Relaxed structures from a DFT study of an adlayer of CO on Si-terminated C54-TiSi2(111)

They can include metastable forms and reference structures, such as a clean host or a free molecule. Learned potentials proposed many of the starting structures, and made any amorphous part.

A slab (COSi48Ti24), relaxed in rev-vdW-DF2 with the first 30 atoms held:
74
Lattice="11.8869 0 0 -3.2621 11.4608 0 0 0 25" pbc="T T F"
Si 0.07 2.651 6
Si 6.014 2.651 6
Si 2.945 6.471 6
Si 8.889 6.471 6
Si -0.123 10.292 6
Si 5.82 10.292 6
Si 3.042 1.896 6.934
Si 8.986 1.896 6.934
Si -0.026 5.716 6.934
Si 5.917 5.716 6.934
Si 2.849 9.536 6.934
Si 8.792 9.536 6.934
Ti 5.072 0.384 7.256
Ti 11.016 0.384 7.256
Ti 2.004 4.204 7.256
Ti 7.947 4.204 7.256
Ti -1.065 8.024 7.256
Ti 4.879 8.024 7.256
Ti -0.968 3.448 8.19
Ti 4.975 3.448 8.19
Ti 1.907 7.269 8.19
Ti 7.85 7.269 8.19
Ti -1.162 11.089 8.19
Ti 4.782 11.089 8.19
Si 1.062 1.936 8.512
Si 7.005 1.936 8.512
Si 3.937 5.757 8.512
Si 9.88 5.757 8.512
Si 0.868 9.577 8.512
Si 6.812 9.577 8.512
Si 6.843 5.056 9.431
Si 3.99 1.207 9.456
Si 9.938 1.212 9.458
Si 0.929 5.038 9.453
Si -2.143 8.852 9.458
Si 3.797 8.853 9.457
Si 2.924 3.459 9.736
Si 8.842 3.463 9.721
Si -0.149 7.276 9.73
Si 5.795 7.289 9.739
Si 2.72 11.091 9.729
Si 8.672 11.096 9.739
Si -0.02 2.719 10.531
Si 5.896 2.713 10.52
Si 2.823 6.524 10.538
Si 8.77 6.513 10.53
Si -0.251 10.339 10.543
Si 5.701 10.332 10.542
Ti 1.99 1.184 11.138
Ti 7.924 1.167 11.11
Ti -1.065 5.011 11.129
Ti 4.859 5.005 11.139
Ti 1.795 8.826 11.123
Ti 7.741 8.82 11.139
Ti 4.921 0.449 11.898
Ti 10.879 0.442 11.902
Ti 1.847 4.281 11.891
Ti -1.197 8.103 11.891
Ti 4.723 8.094 11.897
Ti 7.826 4.26 11.983
Si 9.772 2.721 12.15
Si 3.787 2.759 12.261
Si 0.733 6.58 12.275
Si 6.662 6.578 12.258
Si -2.324 10.388 12.267
Si 3.61 10.391 12.254
Si 0.191 2.611 12.9
Si 6.106 2.597 12.858
Si 3.067 6.436 12.898
Si 9 6.495 12.879
Si 0.011 10.257 12.906
Si 5.939 10.274 12.904
C 8.316 3.856 13.947
O 8.581 3.663 15.064

A slab (COSi48Ti24), relaxed in rev-vdW-DF2 with the first 30 atoms held:
74
Lattice="11.8869 0 0 -3.2621 11.4608 0 0 0 25" pbc="T T F"
Si 0.07 2.651 6
Si 6.014 2.651 6
Si 2.945 6.471 6
Si 8.889 6.471 6
Si -0.123 10.292 6
Si 5.82 10.292 6
Si 3.042 1.896 6.934
Si 8.986 1.896 6.934
Si -0.026 5.716 6.934
Si 5.917 5.716 6.934
Si 2.849 9.536 6.934
Si 8.792 9.536 6.934
Ti 5.072 0.384 7.256
Ti 11.016 0.384 7.256
Ti 2.004 4.204 7.256
Ti 7.947 4.204 7.256
Ti -1.065 8.024 7.256
Ti 4.879 8.024 7.256
Ti -0.968 3.448 8.19
Ti 4.975 3.448 8.19
Ti 1.907 7.269 8.19
Ti 7.85 7.269 8.19
Ti -1.162 11.089 8.19
Ti 4.782 11.089 8.19
Si 1.062 1.936 8.512
Si 7.005 1.936 8.512
Si 3.937 5.757 8.512
Si 9.88 5.757 8.512
Si 0.868 9.577 8.512
Si 6.812 9.577 8.512
Si 3.806 8.851 9.449
Si 4.003 1.211 9.45
Si 9.944 1.214 9.458
Si 0.921 5.037 9.494
Si 6.873 5.039 9.458
Si -2.146 8.859 9.461
Si 2.92 3.448 9.736
Si 8.852 3.453 9.735
Si -0.145 7.279 9.737
Si 5.795 7.276 9.738
Si 2.729 11.095 9.729
Si 8.669 11.098 9.732
Si -0.059 2.727 10.542
Si 5.897 2.701 10.539
Si 8.79 6.509 10.538
Si -0.243 10.345 10.533
Si 5.696 10.339 10.541
Si 2.834 6.536 10.55
Ti 1.997 1.183 11.103
Ti 7.927 1.181 11.12
Ti 4.862 4.992 11.105
Ti 7.736 8.819 11.133
Ti 1.807 8.851 11.108
Ti -1.066 5.036 11.386
Ti 10.863 0.427 11.898
Ti 4.933 0.451 11.889
Ti 1.874 4.258 11.913
Ti 7.792 4.271 11.909
Ti -1.193 8.115 11.889
Ti 4.712 8.092 11.896
Si 9.762 2.705 12.225
Si 0.832 6.653 12.21
Si -2.325 10.393 12.249
Si 3.811 2.737 12.262
Si 6.617 6.55 12.266
Si 3.622 10.398 12.266
Si 0.284 2.471 12.881
Si 6.147 2.604 12.901
Si 3.135 6.37 12.923
Si 8.903 6.592 12.896
Si 5.954 10.222 12.9
Si 0.012 10.27 12.894
C -0.865 5.047 13.47
O -0.758 5.062 14.632

A slab (C3O3Si48Ti24), relaxed in rev-vdW-DF2 with the first 30 atoms held:
78
Lattice="11.8869 0 0 -3.2621 11.4608 0 0 0 25" pbc="T T F"
Si 0.07 2.651 6
Si 6.014 2.651 6
Si 2.945 6.471 6
Si 8.889 6.471 6
Si -0.123 10.292 6
Si 5.82 10.292 6
Si 3.042 1.896 6.934
Si 8.986 1.896 6.934
Si -0.026 5.716 6.934
Si 5.917 5.716 6.934
Si 2.849 9.536 6.934
Si 8.792 9.536 6.934
Ti 5.072 0.384 7.256
Ti 11.016 0.384 7.256
Ti 2.004 4.204 7.256
Ti 7.947 4.204 7.256
Ti -1.065 8.024 7.256
Ti 4.879 8.024 7.256
Ti -0.968 3.448 8.19
Ti 4.975 3.448 8.19
Ti 1.907 7.269 8.19
Ti 7.85 7.269 8.19
Ti -1.162 11.089 8.19
Ti 4.782 11.089 8.19
Si 1.062 1.936 8.512
Si 7.005 1.936 8.512
Si 3.937 5.757 8.512
Si 9.88 5.757 8.512
Si 0.868 9.577 8.512
Si 6.812 9.577 8.512
Si 0.892 5.064 9.416
Si 6.829 5.053 9.417
Si -2.183 8.88 9.425
Si 3.795 8.858 9.449
Si 3.986 1.211 9.455
Si 9.922 1.208 9.453
Si 2.899 3.473 9.725
Si 8.836 3.464 9.718
Si -0.173 7.305 9.717
Si 5.795 7.296 9.735
Si 2.719 11.095 9.726
Si 8.665 11.108 9.734
Si -0.023 2.715 10.517
Si 5.916 2.722 10.517
Si 2.855 6.533 10.527
Si 8.754 6.518 10.502
Si -0.248 10.318 10.535
Si 5.691 10.324 10.546
Ti 1.976 1.159 11.128
Ti 7.916 1.163 11.116
Ti -1.09 4.991 11.108
Ti 4.869 5.008 11.145
Ti 1.807 8.831 11.134
Ti 7.731 8.816 11.147
Ti 4.946 0.445 11.894
Ti 10.864 0.437 11.896
Ti 4.726 8.105 11.884
Ti 1.873 4.251 11.988
Ti 7.813 4.261 11.983
Ti -1.171 8.09 11.985
Si 3.813 2.722 12.146
Si 9.748 2.723 12.138
Si 0.755 6.542 12.127
Si -2.347 10.39 12.247
Si 6.636 6.583 12.281
Si 3.611 10.388 12.27
Si 8.959 6.494 12.827
Si 0.145 2.601 12.866
Si 6.097 2.6 12.866
Si 3.061 6.483 12.887
Si -0.02 10.342 12.886
Si 5.933 10.283 12.91
C 8.282 3.82 13.949
C -0.622 7.705 13.942
C 2.337 3.856 13.963
O -0.328 7.51 15.049
O 8.544 3.606 15.062
O 2.596 3.661 15.079

A slab (C3O3Si48Ti24), relaxed in rev-vdW-DF2 with the first 30 atoms held:
78
Lattice="11.8869 0 0 -3.2621 11.4608 0 0 0 25" pbc="T T F"
Si 0.07 2.651 6
Si 6.014 2.651 6
Si 2.945 6.471 6
Si 8.889 6.471 6
Si -0.123 10.292 6
Si 5.82 10.292 6
Si 3.042 1.896 6.934
Si 8.986 1.896 6.934
Si -0.026 5.716 6.934
Si 5.917 5.716 6.934
Si 2.849 9.536 6.934
Si 8.792 9.536 6.934
Ti 5.072 0.384 7.256
Ti 11.016 0.384 7.256
Ti 2.004 4.204 7.256
Ti 7.947 4.204 7.256
Ti -1.065 8.024 7.256
Ti 4.879 8.024 7.256
Ti -0.968 3.448 8.19
Ti 4.975 3.448 8.19
Ti 1.907 7.269 8.19
Ti 7.85 7.269 8.19
Ti -1.162 11.089 8.19
Ti 4.782 11.089 8.19
Si 1.062 1.936 8.512
Si 7.005 1.936 8.512
Si 3.937 5.757 8.512
Si 9.88 5.757 8.512
Si 0.868 9.577 8.512
Si 6.812 9.577 8.512
Si 3.947 1.229 9.422
Si 9.934 1.218 9.448
Si 0.917 5.033 9.447
Si 6.833 5.061 9.426
Si -2.147 8.856 9.45
Si 3.76 8.879 9.424
Si 2.915 3.472 9.735
Si 8.841 3.471 9.723
Si -0.153 7.28 9.722
Si 5.773 7.304 9.729
Si 2.696 11.117 9.722
Si 8.669 11.105 9.73
Si -0.033 2.712 10.539
Si 5.881 2.683 10.501
Si 2.825 6.522 10.523
Si 8.794 6.529 10.53
Si -0.251 10.349 10.519
Si 5.728 10.337 10.529
Ti 1.978 1.181 11.141
Ti 7.933 1.169 11.112
Ti -1.069 5.01 11.133
Ti 4.848 4.976 11.137
Ti 1.775 8.809 11.12
Ti 7.751 8.828 11.147
Ti 10.879 0.46 11.885
Ti 1.831 4.278 11.888
Ti -1.209 8.111 11.881
Ti 4.946 0.438 11.988
Ti 7.853 4.265 11.997
Ti 4.756 8.071 11.992
Si 6.699 6.543 12.142
Si 3.624 10.363 12.134
Si 9.781 2.722 12.154
Si 3.755 2.755 12.259
Si 0.709 6.582 12.261
Si -2.352 10.402 12.275
Si 6.07 2.694 12.826
Si 0.194 2.621 12.915
Si 3.02 6.428 12.862
Si 9.01 6.5 12.89
Si -0.038 10.248 12.857
Si 5.935 10.319 12.887
C 8.347 3.858 13.964
C 5.214 7.669 13.967
C 2.16 11.449 13.952
O 8.61 3.657 15.078
O 5.472 7.47 15.082
O 2.428 11.232 15.062

A slab (C3O3Si48Ti24), relaxed in rev-vdW-DF2 with the first 30 atoms held:
78
Lattice="11.8869 0 0 -3.2621 11.4608 0 0 0 25" pbc="T T F"
Si 0.07 2.651 6
Si 6.014 2.651 6
Si 2.945 6.471 6
Si 8.889 6.471 6
Si -0.123 10.292 6
Si 5.82 10.292 6
Si 3.042 1.896 6.934
Si 8.986 1.896 6.934
Si -0.026 5.716 6.934
Si 5.917 5.716 6.934
Si 2.849 9.536 6.934
Si 8.792 9.536 6.934
Ti 5.072 0.384 7.256
Ti 11.016 0.384 7.256
Ti 2.004 4.204 7.256
Ti 7.947 4.204 7.256
Ti -1.065 8.024 7.256
Ti 4.879 8.024 7.256
Ti -0.968 3.448 8.19
Ti 4.975 3.448 8.19
Ti 1.907 7.269 8.19
Ti 7.85 7.269 8.19
Ti -1.162 11.089 8.19
Ti 4.782 11.089 8.19
Si 1.062 1.936 8.512
Si 7.005 1.936 8.512
Si 3.937 5.757 8.512
Si 9.88 5.757 8.512
Si 0.868 9.577 8.512
Si 6.812 9.577 8.512
Si 6.862 5.035 9.447
Si 0.88 5.052 9.421
Si -2.177 8.881 9.419
Si 3.77 8.882 9.42
Si 3.982 1.213 9.454
Si 9.925 1.21 9.454
Si 2.891 3.461 9.725
Si 8.857 3.459 9.73
Si -0.17 7.308 9.726
Si 5.776 7.295 9.715
Si 2.725 11.112 9.733
Si 8.662 11.108 9.725
Si -0.055 2.692 10.516
Si 5.91 2.697 10.539
Si 2.849 6.537 10.502
Si 8.796 6.549 10.521
Si -0.247 10.32 10.536
Si 5.691 10.331 10.531
Ti 1.973 1.162 11.12
Ti 7.924 1.177 11.142
Ti -1.097 4.979 11.128
Ti 4.863 4.986 11.108
Ti 1.801 8.824 11.148
Ti 7.743 8.835 11.132
Ti 4.94 0.449 11.89
Ti 10.876 0.458 11.887
Ti 7.787 4.261 11.89
Ti 1.889 4.243 11.999
Ti -1.207 8.079 11.981
Ti 4.766 8.095 11.982
Si 3.838 2.716 12.149
Si 0.729 6.542 12.141
Si 6.691 6.547 12.14
Si 9.717 2.746 12.255
Si -2.354 10.395 12.257
Si 3.596 10.394 12.266
Si 3.02 6.48 12.839
Si 0.135 2.628 12.854
Si 6.138 2.622 12.913
Si 8.977 6.4 12.87
Si -0.024 10.33 12.884
Si 5.929 10.329 12.881
C 5.293 7.721 13.947
C 2.344 3.758 13.959
C -0.724 7.686 13.953
O 2.597 3.523 15.069
O -0.454 7.491 15.067
O 5.574 7.538 15.06

A slab (C3O3Si48Ti24), relaxed in rev-vdW-DF2 with the first 30 atoms held:
78
Lattice="11.8869 0 0 -3.2621 11.4608 0 0 0 25" pbc="T T F"
Si 0.07 2.651 6
Si 6.014 2.651 6
Si 2.945 6.471 6
Si 8.889 6.471 6
Si -0.123 10.292 6
Si 5.82 10.292 6
Si 3.042 1.896 6.934
Si 8.986 1.896 6.934
Si -0.026 5.716 6.934
Si 5.917 5.716 6.934
Si 2.849 9.536 6.934
Si 8.792 9.536 6.934
Ti 5.072 0.384 7.256
Ti 11.016 0.384 7.256
Ti 2.004 4.204 7.256
Ti 7.947 4.204 7.256
Ti -1.065 8.024 7.256
Ti 4.879 8.024 7.256
Ti -0.968 3.448 8.19
Ti 4.975 3.448 8.19
Ti 1.907 7.269 8.19
Ti 7.85 7.269 8.19
Ti -1.162 11.089 8.19
Ti 4.782 11.089 8.19
Si 1.062 1.936 8.512
Si 7.005 1.936 8.512
Si 3.937 5.757 8.512
Si 9.88 5.757 8.512
Si 0.868 9.577 8.512
Si 6.812 9.577 8.512
Si 3.951 1.231 9.424
Si 9.93 1.218 9.448
Si 0.918 5.038 9.448
Si 6.826 5.052 9.424
Si -2.186 8.872 9.424
Si 3.793 8.859 9.448
Si 2.921 3.477 9.744
Si 8.835 3.464 9.716
Si -0.177 7.284 9.716
Si 5.796 7.298 9.744
Si 2.698 11.104 9.716
Si 8.671 11.118 9.744
Si -0.027 2.704 10.54
Si 5.88 2.693 10.499
Si 2.848 6.525 10.54
Si 8.755 6.513 10.499
Si -0.257 10.333 10.499
Si 5.722 10.345 10.54
Ti 7.931 1.175 11.105
Ti -1.081 4.995 11.106
Ti 1.794 8.816 11.106
Ti 1.981 1.171 11.157
Ti 4.856 4.991 11.157
Ti 7.731 8.811 11.157
Ti 10.851 0.451 11.894
Ti 1.839 4.271 11.894
Ti 4.713 8.092 11.894
Ti 4.968 0.453 11.989
Ti 7.843 4.273 11.989
Ti -1.169 8.094 11.989
Si 9.772 2.728 12.148
Si 0.76 6.549 12.148
Si 3.635 10.369 12.148
Si 3.76 2.757 12.27
Si 6.635 6.577 12.27
Si -2.377 10.398 12.27
Si 6.074 2.695 12.824
Si 8.949 6.515 12.825
Si -0.063 10.335 12.825
Si 0.181 2.627 12.912
Si 3.056 6.447 12.912
Si 5.931 10.268 12.912
C 5.47 0.031 13.954
C 8.344 3.85 13.954
C -0.669 7.671 13.954
O 8.611 3.646 15.066
O -0.4 7.468 15.066
O 2.475 11.288 15.067

A slab (C6O6Si48Ti24), relaxed in rev-vdW-DF2 with the first 30 atoms held:
84
Lattice="11.8869 0 0 -3.2621 11.4608 0 0 0 25" pbc="T T F"
Si 0.07 2.651 6
Si 6.014 2.651 6
Si 2.945 6.471 6
Si 8.889 6.471 6
Si -0.123 10.292 6
Si 5.82 10.292 6
Si 3.042 1.896 6.934
Si 8.986 1.896 6.934
Si -0.026 5.716 6.934
Si 5.917 5.716 6.934
Si 2.849 9.536 6.934
Si 8.792 9.536 6.934
Ti 5.072 0.384 7.256
Ti 11.016 0.384 7.256
Ti 2.004 4.204 7.256
Ti 7.947 4.204 7.256
Ti -1.065 8.024 7.256
Ti 4.879 8.024 7.256
Ti -0.968 3.448 8.19
Ti 4.975 3.448 8.19
Ti 1.907 7.269 8.19
Ti 7.85 7.269 8.19
Ti -1.162 11.089 8.19
Ti 4.782 11.089 8.19
Si 1.062 1.936 8.512
Si 7.005 1.936 8.512
Si 3.937 5.757 8.512
Si 9.88 5.757 8.512
Si 0.868 9.577 8.512
Si 6.812 9.577 8.512
Si 3.943 1.244 9.41
Si 9.886 1.244 9.41
Si 0.874 5.064 9.41
Si 6.818 5.064 9.41
Si -2.194 8.884 9.41
Si 3.749 8.884 9.41
Si 2.889 3.494 9.721
Si 8.832 3.494 9.721
Si -0.179 7.315 9.721
Si 5.764 7.315 9.721
Si 2.695 11.135 9.721
Si 8.639 11.135 9.721
Si -0.032 2.712 10.507
Si 5.912 2.712 10.507
Si 2.843 6.532 10.507
Si 8.787 6.532 10.508
Si -0.226 10.352 10.507
Si 5.718 10.353 10.507
Ti 1.979 1.172 11.125
Ti 7.922 1.172 11.125
Ti -1.09 4.992 11.125
Ti 4.854 4.992 11.125
Ti 1.785 8.812 11.125
Ti 7.728 8.812 11.125
Ti 4.95 0.447 11.992
Ti 10.893 0.447 11.992
Ti 1.882 4.267 11.992
Ti 7.825 4.267 11.992
Ti -1.187 8.088 11.992
Ti 4.757 8.087 11.992
Si 3.799 2.731 12.134
Si 9.742 2.731 12.134
Si 0.73 6.551 12.136
Si 6.674 6.551 12.134
Si -2.339 10.372 12.135
Si 3.606 10.372 12.134
Si 0.131 2.683 12.847
Si 6.074 2.683 12.847
Si 3.006 6.503 12.847
Si 8.95 6.503 12.847
Si -0.063 10.325 12.846
Si 5.881 10.323 12.847
C 5.444 0.024 13.963
C 11.387 0.029 13.964
C 2.377 3.845 13.963
C 8.319 3.844 13.963
C -0.694 7.675 13.965
C 5.251 7.666 13.963
O 2.653 3.632 15.07
O 8.595 3.631 15.07
O -0.419 7.469 15.074
O 5.527 7.453 15.071
O 2.457 11.271 15.07
O 8.401 11.279 15.072

A slab (C6O6Si48Ti24), relaxed in rev-vdW-DF2 with the first 30 atoms held:
84
Lattice="11.8869 0 0 -3.2621 11.4608 0 0 0 25" pbc="T T F"
Si 0.07 2.651 6
Si 6.014 2.651 6
Si 2.945 6.471 6
Si 8.889 6.471 6
Si -0.123 10.292 6
Si 5.82 10.292 6
Si 3.042 1.896 6.934
Si 8.986 1.896 6.934
Si -0.026 5.716 6.934
Si 5.917 5.716 6.934
Si 2.849 9.536 6.934
Si 8.792 9.536 6.934
Ti 5.072 0.384 7.256
Ti 11.016 0.384 7.256
Ti 2.004 4.204 7.256
Ti 7.947 4.204 7.256
Ti -1.065 8.024 7.256
Ti 4.879 8.024 7.256
Ti -0.968 3.448 8.19
Ti 4.975 3.448 8.19
Ti 1.907 7.269 8.19
Ti 7.85 7.269 8.19
Ti -1.162 11.089 8.19
Ti 4.782 11.089 8.19
Si 1.062 1.936 8.512
Si 7.005 1.936 8.512
Si 3.937 5.757 8.512
Si 9.88 5.757 8.512
Si 0.868 9.577 8.512
Si 6.812 9.577 8.512
Si 3.939 1.241 9.411
Si 9.895 1.247 9.407
Si 0.913 5.047 9.444
Si 6.82 5.055 9.406
Si -2.183 8.885 9.412
Si 3.739 8.887 9.442
Si 2.906 3.481 9.72
Si 8.832 3.486 9.718
Si -0.181 7.3 9.727
Si 5.758 7.304 9.718
Si 2.702 11.142 9.725
Si 8.646 11.14 9.72
Si -0.035 2.7 10.532
Si 5.874 2.673 10.489
Si 8.791 6.528 10.499
Si 2.832 6.551 10.519
Si -0.196 10.357 10.526
Si 5.721 10.36 10.514
Ti 1.98 1.185 11.139
Ti 7.934 1.195 11.11
Ti -1.091 4.993 11.113
Ti 4.85 4.97 11.099
Ti 7.725 8.795 11.11
Ti 1.804 8.841 11.352
Ti 1.835 4.263 11.875
Ti 10.895 0.445 11.989
Ti 4.957 0.481 11.979
Ti 7.852 4.268 11.992
Ti 4.741 8.048 11.991
Ti -1.192 8.076 11.993
Si 9.773 2.728 12.138
Si 0.744 6.519 12.15
Si 6.665 6.536 12.119
Si -2.355 10.352 12.114
Si 3.677 10.442 12.119
Si 3.745 2.762 12.247
Si 6.048 2.754 12.808
Si 3.111 6.264 12.848
Si 8.935 6.514 12.835
Si 0.179 2.672 12.897
Si 5.932 10.26 12.866
Si -0.115 10.401 12.877
C 2.023 8.767 13.426
C 11.444 0.066 13.948
C 5.494 0.286 13.977
C 8.338 3.816 13.96
C 5.158 7.541 13.952
C -0.781 7.561 13.959
O 2.104 8.77 14.589
O 5.784 0.198 15.095
O 8.607 3.589 15.066
O -0.558 7.309 15.071
O 5.412 7.297 15.06
O 8.484 11.335 15.053

A slab (C9O9Si48Ti24), relaxed in rev-vdW-DF2 with the first 30 atoms held:
90
Lattice="11.8869 0 0 -3.2621 11.4608 0 0 0 25" pbc="T T F"
Si 0.07 2.651 6
Si 6.014 2.651 6
Si 2.945 6.471 6
Si 8.889 6.471 6
Si -0.123 10.292 6
Si 5.82 10.292 6
Si 3.042 1.896 6.934
Si 8.986 1.896 6.934
Si -0.026 5.716 6.934
Si 5.917 5.716 6.934
Si 2.849 9.536 6.934
Si 8.792 9.536 6.934
Ti 5.072 0.384 7.256
Ti 11.016 0.384 7.256
Ti 2.004 4.204 7.256
Ti 7.947 4.204 7.256
Ti -1.065 8.024 7.256
Ti 4.879 8.024 7.256
Ti -0.968 3.448 8.19
Ti 4.975 3.448 8.19
Ti 1.907 7.269 8.19
Ti 7.85 7.269 8.19
Ti -1.162 11.089 8.19
Ti 4.782 11.089 8.19
Si 1.062 1.936 8.512
Si 7.005 1.936 8.512
Si 3.937 5.757 8.512
Si 9.88 5.757 8.512
Si 0.868 9.577 8.512
Si 6.812 9.577 8.512
Si 3.942 1.254 9.442
Si 0.875 5.065 9.393
Si 6.813 5.074 9.402
Si -2.202 8.896 9.432
Si 3.762 8.891 9.402
Si 9.87 1.255 9.45
Si 2.891 3.509 9.717
Si 8.831 3.512 9.718
Si -0.188 7.316 9.704
Si 5.759 7.322 9.722
Si 2.694 11.138 9.727
Si 8.644 11.153 9.739
Si -0.018 2.697 10.527
Si 5.932 2.707 10.533
Si 2.83 6.521 10.482
Si 8.756 6.545 10.47
Si -0.239 10.382 10.499
Si 5.74 10.375 10.513
Ti -1.092 5.007 11.07
Ti 4.842 5.011 11.09
Ti 1.777 8.798 11.084
Ti 1.997 1.219 11.332
Ti 7.744 8.82 11.343
Ti 7.917 1.188 11.355
Ti 4.94 0.423 11.987
Ti 10.893 0.452 11.98
Ti 1.889 4.307 11.97
Ti 7.807 4.28 11.98
Ti -1.191 8.067 11.978
Ti 4.746 8.065 11.988
Si 3.838 2.8 12.096
Si 9.771 2.794 12.096
Si 6.657 6.51 12.137
Si 0.707 6.551 12.112
Si 3.576 10.317 12.126
Si -2.275 10.404 12.145
Si 9.051 6.36 12.769
Si 2.962 6.558 12.812
Si 0.078 10.126 12.816
Si 5.907 10.245 12.844
Si 6.03 2.739 12.905
Si 0.09 2.813 12.89
C 8.112 1.147 13.436
C 2.202 1.152 13.408
C 7.969 8.732 13.416
C 5.154 7.501 13.941
C -0.793 7.555 13.945
C 11.19 0.216 14.02
C 2.444 4.113 13.964
C 8.261 4.086 13.999
C 2.064 11.367 13.956
O 2.29 1.147 14.572
O 8.186 1.167 14.6
O 8.04 8.726 14.582
O 5.381 7.22 15.045
O 2.748 4.024 15.077
O 8.519 4.009 15.125
O -0.549 7.305 15.053
O 2.289 11.121 15.069
O 11.343 0.138 15.162

A slab (C9O9Si48Ti24), relaxed in rev-vdW-DF2 with the first 30 atoms held:
90
Lattice="11.8869 0 0 -3.2621 11.4608 0 0 0 25" pbc="T T F"
Si 0.07 2.651 6
Si 6.014 2.651 6
Si 2.945 6.471 6
Si 8.889 6.471 6
Si -0.123 10.292 6
Si 5.82 10.292 6
Si 3.042 1.896 6.934
Si 8.986 1.896 6.934
Si -0.026 5.716 6.934
Si 5.917 5.716 6.934
Si 2.849 9.536 6.934
Si 8.792 9.536 6.934
Ti 5.072 0.384 7.256
Ti 11.016 0.384 7.256
Ti 2.004 4.204 7.256
Ti 7.947 4.204 7.256
Ti -1.065 8.024 7.256
Ti 4.879 8.024 7.256
Ti -0.968 3.448 8.19
Ti 4.975 3.448 8.19
Ti 1.907 7.269 8.19
Ti 7.85 7.269 8.19
Ti -1.162 11.089 8.19
Ti 4.782 11.089 8.19
Si 1.062 1.936 8.512
Si 7.005 1.936 8.512
Si 3.937 5.757 8.512
Si 9.88 5.757 8.512
Si 0.868 9.577 8.512
Si 6.812 9.577 8.512
Si 3.951 1.244 9.406
Si 9.876 1.257 9.437
Si 0.864 5.077 9.437
Si 6.826 5.064 9.406
Si -2.186 8.884 9.406
Si 3.739 8.897 9.437
Si 2.878 3.49 9.707
Si 8.844 3.512 9.739
Si -0.168 7.332 9.739
Si 5.753 7.31 9.707
Si 8.628 11.13 9.707
Si 2.707 11.152 9.739
Si -0.054 2.738 10.504
Si 5.934 2.7 10.511
Si 8.808 6.52 10.511
Si 2.821 6.559 10.503
Si -0.204 10.34 10.51
Si 5.695 10.378 10.503
Ti 1.964 1.156 11.074
Ti 4.838 4.976 11.073
Ti 7.713 8.796 11.073
Ti 7.935 1.23 11.348
Ti -1.077 5.051 11.348
Ti 1.797 8.871 11.348
Ti 10.872 0.414 11.981
Ti 4.951 0.471 11.969
Ti 1.86 4.234 11.981
Ti 7.826 4.291 11.969
Ti -1.186 8.111 11.969
Ti 4.735 8.054 11.981
Si 3.757 2.712 12.095
Si 9.817 2.77 12.15
Si 6.632 6.532 12.095
Si 0.805 6.59 12.15
Si -2.381 10.353 12.095
Si 3.679 10.41 12.15
Si 0.269 2.464 12.824
Si 3.143 6.285 12.824
Si 6.019 10.105 12.823
Si 5.978 2.836 12.851
Si 8.853 6.655 12.851
Si -0.159 10.477 12.851
C 8.133 1.164 13.426
C -0.875 4.988 13.426
C 1.995 8.808 13.426
C 2.285 3.749 13.947
C 5.154 7.572 13.949
C 8.031 11.388 13.947
C 5.244 0.291 14.024
C 8.128 4.105 14.022
C -0.892 7.931 14.024
O 8.211 1.151 14.589
O -0.795 4.977 14.588
O 2.075 8.796 14.589
O 2.547 3.516 15.055
O 5.413 7.34 15.058
O 8.291 11.154 15.056
O 5.392 0.22 15.167
O 8.282 4.031 15.164
O -0.743 7.861 15.167

A slab (C9O9Si48Ti24), relaxed in rev-vdW-DF2 with the first 30 atoms held:
90
Lattice="11.8869 0 0 -3.2621 11.4608 0 0 0 25" pbc="T T F"
Si 0.07 2.651 6
Si 6.014 2.651 6
Si 2.945 6.471 6
Si 8.889 6.471 6
Si -0.123 10.292 6
Si 5.82 10.292 6
Si 3.042 1.896 6.934
Si 8.986 1.896 6.934
Si -0.026 5.716 6.934
Si 5.917 5.716 6.934
Si 2.849 9.536 6.934
Si 8.792 9.536 6.934
Ti 5.072 0.384 7.256
Ti 11.016 0.384 7.256
Ti 2.004 4.204 7.256
Ti 7.947 4.204 7.256
Ti -1.065 8.024 7.256
Ti 4.879 8.024 7.256
Ti -0.968 3.448 8.19
Ti 4.975 3.448 8.19
Ti 1.907 7.269 8.19
Ti 7.85 7.269 8.19
Ti -1.162 11.089 8.19
Ti 4.782 11.089 8.19
Si 1.062 1.936 8.512
Si 7.005 1.936 8.512
Si 3.937 5.757 8.512
Si 9.88 5.757 8.512
Si 0.868 9.577 8.512
Si 6.812 9.577 8.512
Si 3.945 1.25 9.401
Si 9.895 1.248 9.396
Si 0.868 5.081 9.442
Si 6.817 5.073 9.437
Si -2.191 8.889 9.409
Si 3.729 8.895 9.439
Si 2.88 3.497 9.718
Si 8.833 3.496 9.724
Si -0.168 7.34 9.74
Si 5.764 7.331 9.718
Si 8.632 11.136 9.712
Si 2.698 11.151 9.721
Si -0.047 2.742 10.488
Si 5.894 2.733 10.464
Si 8.814 6.528 10.53
Si 2.857 6.551 10.525
Si -0.209 10.336 10.517
Si 5.701 10.345 10.502
Ti 1.958 1.165 11.08
Ti 7.927 1.194 11.077
Ti 7.723 8.821 11.088
Ti 4.871 4.992 11.332
Ti -1.087 5.007 11.359
Ti 1.799 8.87 11.353
Ti 10.882 0.433 11.987
Ti 4.951 0.475 11.981
Ti 1.867 4.225 11.983
Ti 7.836 4.253 11.983
Ti -1.201 8.104 11.976
Ti 4.753 8.102 11.976
Si 3.775 2.685 12.121
Si 0.772 6.578 12.126
Si 6.704 6.609 12.095
Si -2.373 10.361 12.11
Si 3.668 10.463 12.122
Si 9.738 2.685 12.152
Si 0.229 2.505 12.796
Si 6.184 2.561 12.757
Si 5.909 10.303 12.85
Si 3.067 6.409 12.871
Si 8.906 6.577 12.893
Si -0.153 10.459 12.865
C -0.884 4.922 13.437
C 5.099 4.889 13.402
C 2.012 8.863 13.428
C 2.247 3.662 13.937
C 8.108 11.426 13.948
C 5.339 0.323 14.023
C 8.186 3.706 13.953
C -0.837 7.895 14.012
C 5.212 7.857 13.983
O -0.806 4.915 14.601
O 5.177 4.889 14.569
O 2.101 8.881 14.59
O 2.472 3.392 15.045
O 8.393 11.19 15.049
O 8.385 3.446 15.067
O -0.647 7.807 15.148
O 5.471 7.759 15.107
O 5.555 0.269 15.157
